Relaxed point defects in ScSe2 (C2/m)

Each is one defect in a periodic cell, named by the atoms that it adds and removes. Nearby atoms may have rearranged, and its site needn't be the most stable one. Unless it was free, the lattice is the bulk crystal's, which may come from another functional.

One Sc vacancy (Sc15Se32, charge +2, atomic moments summing to 0.7 μB), relaxed in HSE06:
47
Lattice="0.9087 7.7821 -5.2898 0.9087 -7.7821 -5.2898 -14.2571 0 -0.035" pbc="T T T"
Se -9.772 -0.606 -9.797
Se -4.914 -0.03 -9.454
Se -1.141 -0.022 -9.106
Se -8.261 1.94 -9.123
Se -10.164 -3.77 -6.868
Se -10.187 -0.18 -6.872
Se -3.217 -1.927 -6.751
Se -3.205 1.944 -6.749
Se -10.359 3.89 -6.729
Se 0.575 -1.933 -6.472
Sc -8.457 1.929 -6.464
Se -6.501 -3.898 -6.418
Sc -1.371 -3.81 -6.386
Se -6.515 0.032 -6.428
Sc -1.346 0.001 -6.407
Se 0.564 1.97 -6.404
Sc -1.386 3.902 -6.396
Se 0.594 5.85 -6.449
Sc -8.578 5.868 -6.408
Sc -8.412 -5.785 -6.327
Se 0.579 -5.794 -6.259
Se -6.671 3.95 -6.328
Sc -8.305 -1.932 -6.113
Sc -11.005 -0.187 -4.409
Se -12.935 -2.087 -4.271
Se -12.756 5.801 -4.332
Sc -3.911 -5.863 -4.166
Sc -11.033 -3.998 -4.249
Se -5.806 -3.898 -4.165
Sc -3.891 -1.964 -4.163
Se -5.801 -0.027 -4.18
Se -13.054 1.657 -4.179
Sc -3.894 1.925 -4.162
Sc -11.238 3.492 -4.241
Sc -3.909 5.815 -4.171
Se -12.884 -5.992 -4.149
Se -5.813 3.875 -4.136
Se -2.038 -3.92 -3.795
Se -2.035 -0.02 -3.804
Se -9.297 1.776 -3.828
Se -2.025 3.874 -3.804
Se -9.174 -2.014 -3.714
Se -4.112 -1.938 -1.461
Se -11.337 0.05 -1.524
Se -4.071 1.972 -1.456
Se -7.555 -0.036 -1.083
Sc -2.264 0.002 -1.107
